Relaxed crystal structures

K3CrMn2P3 (C2/m), relaxed in r2SCAN:
{"group": "C2/m", "cell": {"a": 6.013, "b": 18.056, "c": 7.534, "beta": 90.05}, "sites": [["Cr", "4g", 0, 0.085, 0], ["Mn", "4g", 0, 0.2505, 0], ["Mn", "4g", 0, 0.4163, 0], ["P", "4i", 0.249, 0, 0.1634], ["P", "8j", 0.7498, 0.1671, 0.1718], ["K", "4i", 0.75, 0, 0.351], ["K", "8j", 0.2499, 0.1665, 0.3534]]}

Rb3CrMn2P3 (Cmme), relaxed in r2SCAN:
{"group": "Cmme", "cell": {"a": 6.096, "b": 18.281, "c": 8.009}, "sites": [["Cr", "4a", 0.25, 0, 0], ["Mn", "8j", 0.25, 0.1688, 0], ["P", "4g", 0, 0.25, 0.1669], ["P", "8m", 0, 0.0844, 0.8514], ["Rb", "4g", 0, 0.25, 0.648], ["Rb", "8m", 0, 0.0828, 0.3469]]}

K3CrMn2P3 (Pmmn), relaxed in r2SCAN:
{"group": "Pmmn", "origin": 1, "cell": {"a": 4.217, "b": 12.691, "c": 7.621}, "sites": [["Cr", "2a", 0, 0, 0], ["Mn", "4e", 0, 0.3312, 0.0001], ["P", "2b", 0, 0.5, 0.1644], ["P", "4e", 0, 0.1664, 0.174], ["K", "2b", 0, 0.5, 0.6475], ["K", "4e", 0, 0.1666, 0.647]]}

Cs3CrMn2As3 (Cmme), relaxed in r2SCAN:
{"group": "Cmme", "cell": {"a": 6.345, "b": 19.039, "c": 8.809}, "sites": [["Cr", "4a", 0.25, 0, 0], ["Mn", "8j", 0.25, 0.1696, 0], ["As", "4g", 0, 0.25, 0.1602], ["As", "8m", 0, 0.0852, 0.8586], ["Cs", "4g", 0, 0.25, 0.6523], ["Cs", "8m", 0, 0.0822, 0.3404]]}

BaCrMn3As3 (Cmme), relaxed in r2SCAN:
{"group": "Cmme", "cell": {"a": 8.338, "b": 8.352, "c": 9.788}, "sites": [["Ba", "4d", 0, 0, 0.5], ["Cr", "4g", 0, 0.25, 0.1544], ["Mn", "4g", 0, 0.25, 0.8461], ["Mn", "8l", 0.25, 0, 0.1584], ["As", "4c", 0, 0, 0], ["As", "8n", 0.2545, 0.25, 0.3057]]}

Na2CrMn3As3 (C2/c), relaxed in r2SCAN:
{"group": "C2/c", "cell": {"a": 5.917, "b": 20.162, "c": 5.918, "beta": 90.19}, "sites": [["Na", "8f", 0.2489, 0.0498, 0.0039], ["Cr", "4e", 0, 0.1763, 0.25], ["Mn", "4e", 0, 0.3249, 0.25], ["Mn", "4e", 0, 0.6732, 0.25], ["Mn", "4e", 0, 0.8267, 0.25], ["As", "4c", 0.25, 0.25, 0], ["As", "8f", 0.2459, 0.3994, 0.4953]]}

Na2CrMn3P3 (C2/c), relaxed in r2SCAN:
{"group": "C2/c", "cell": {"a": 5.724, "b": 19.452, "c": 5.724, "beta": 90.27}, "sites": [["Na", "8f", 0.2496, 0.049, 0.0027], ["Cr", "4e", 0, 0.1781, 0.25], ["Mn", "4e", 0, 0.3236, 0.25], ["Mn", "4e", 0, 0.6748, 0.25], ["Mn", "4e", 0, 0.8252, 0.25], ["P", "4c", 0.25, 0.25, 0], ["P", "8f", 0.2471, 0.3958, 0.4967]]}

Li2CrMn3As3 (C2/c), relaxed in r2SCAN:
{"group": "C2/c", "cell": {"a": 5.962, "b": 18.226, "c": 5.963, "beta": 90.46}, "sites": [["Li", "4e", 0, 0.0021, 0.25], ["Li", "4e", 0, 0.4999, 0.25], ["Cr", "4e", 0, 0.1698, 0.25], ["Mn", "4e", 0, 0.3316, 0.25], ["Mn", "4e", 0, 0.6652, 0.25], ["Mn", "4e", 0, 0.8349, 0.25], ["As", "4c", 0.25, 0.25, 0], ["As", "8f", 0.2468, 0.4123, 0.496]]}

Li2CrMn3As3 (C2/m), relaxed in r2SCAN:
{"group": "C2/m", "cell": {"a": 5.952, "b": 18.29, "c": 5.952, "beta": 89.75}, "sites": [["Li", "4g", 0, 0.2481, 0], ["Li", "4h", 0, 0.2499, 0.5], ["Cr", "4g", 0, 0.0797, 0], ["Mn", "4g", 0, 0.4155, 0], ["Mn", "4h", 0, 0.0845, 0.5], ["Mn", "4h", 0, 0.4163, 0.5], ["As", "4i", 0.2549, 0, 0.2551], ["As", "8j", 0.253, 0.1625, 0.7478]]}
